Crystal record: Ir3GaGe2 (P6/mmm)

Ir3GaGe2 was modelled from Co3GaGe2 (P6/mmm; itself a constructed crystal) by replacing Co by Ir.

Method
PBEsol: plane-wave DFT (our DFT code), gave the structure
HSE06: hybrid DFT (our DFT code), at the PBEsol geometry
MACE-MPA-0: machine-learned potential, relaxed for itself
HSE03: hybrid DFT (our DFT code), at the PBEsol geometry

Computing times, on virtual CPUs of a shared AMD EPYC server
Method | k-points | One run
PBEsol (our DFT code) | 9×9×10 | 26 s on 1 CPU
r2SCAN (GPAW) | 9×9×10 | not given
MS-B86bl (VASP) | 9×9×10 | not given
HSE06 (our DFT code) | 7×7×8 | 98 s on 6 CPUs
HSE03 (our DFT code) | 7×7×8 | 1.7 min on 6 CPUs
MACE-MPA-0 | n/a | under 1 s on 1 CPU
One run is the wall time to compute the 6-atom cell from scratch, at fixed geometry with those k-points, plus any analysis of its bands, orbitals and charges, which differs between methods.

A machine-learned potential finds that this structure, once disturbed, distorts and gains at least 55 meV per atom. HSE06 tends to make a metal's bands too wide and its moments too large, so a GGA is often nearer to measurement. HSE03 tends to make a metal's bands too wide and its moments too large, so a GGA is often nearer to measurement. HSE03 is the screened hybrid HSE with about the range that was first printed for it, which is shorter than HSE06's. The density of states is a broadened average over interpolated bands, and can be 20% or more from the value at the Fermi level itself.

Structure
The crystal is hexagonal (P6/mmm). Its primitive cell in POSCAR format:
Ir3GaGe2
1.0
5.4494 0 0
-2.7247 4.7193 0
0 0 3.9208
Ir Ga Ge
3 1 2
Direct
0.5 0 0
0.5 0.5 0
0 0.5 0
0 0 0
0.3333 0.6667 0.5
0.6667 0.3333 0.5

Properties
Property | Method and value
Formation energy (eV/atom) | PBEsol gives −0.196, MACE-MPA-0 gives −0.200
Volume per atom (Å³) | PBEsol gives 16.81, MACE-MPA-0 gives 17.12
Bulk modulus (GPa) | PBEsol gives 200, MACE-MPA-0 gives 188
Density of states at E_F (states/eV per atom) | PBEsol gives 0.46, HSE06 gives 0.29, HSE03 gives 0.31
Shear modulus (GPa) | PBEsol gives 84, MACE-MPA-0 gives 72
Debye temperature from elasticity (K) | PBEsol gives 330, MACE-MPA-0 gives 308
Highest phonon at Γ (cm⁻¹) | PBEsol gives 277, MACE-MPA-0 gives 237

It has no band gap in PBEsol, and the states at the Fermi level are mainly Ir d. It has none in HSE06 or HSE03 either.

Stability
At 0 K, PBEsol finds it unstable, with imaginary vibration at the zone centre (down to 130i cm⁻¹).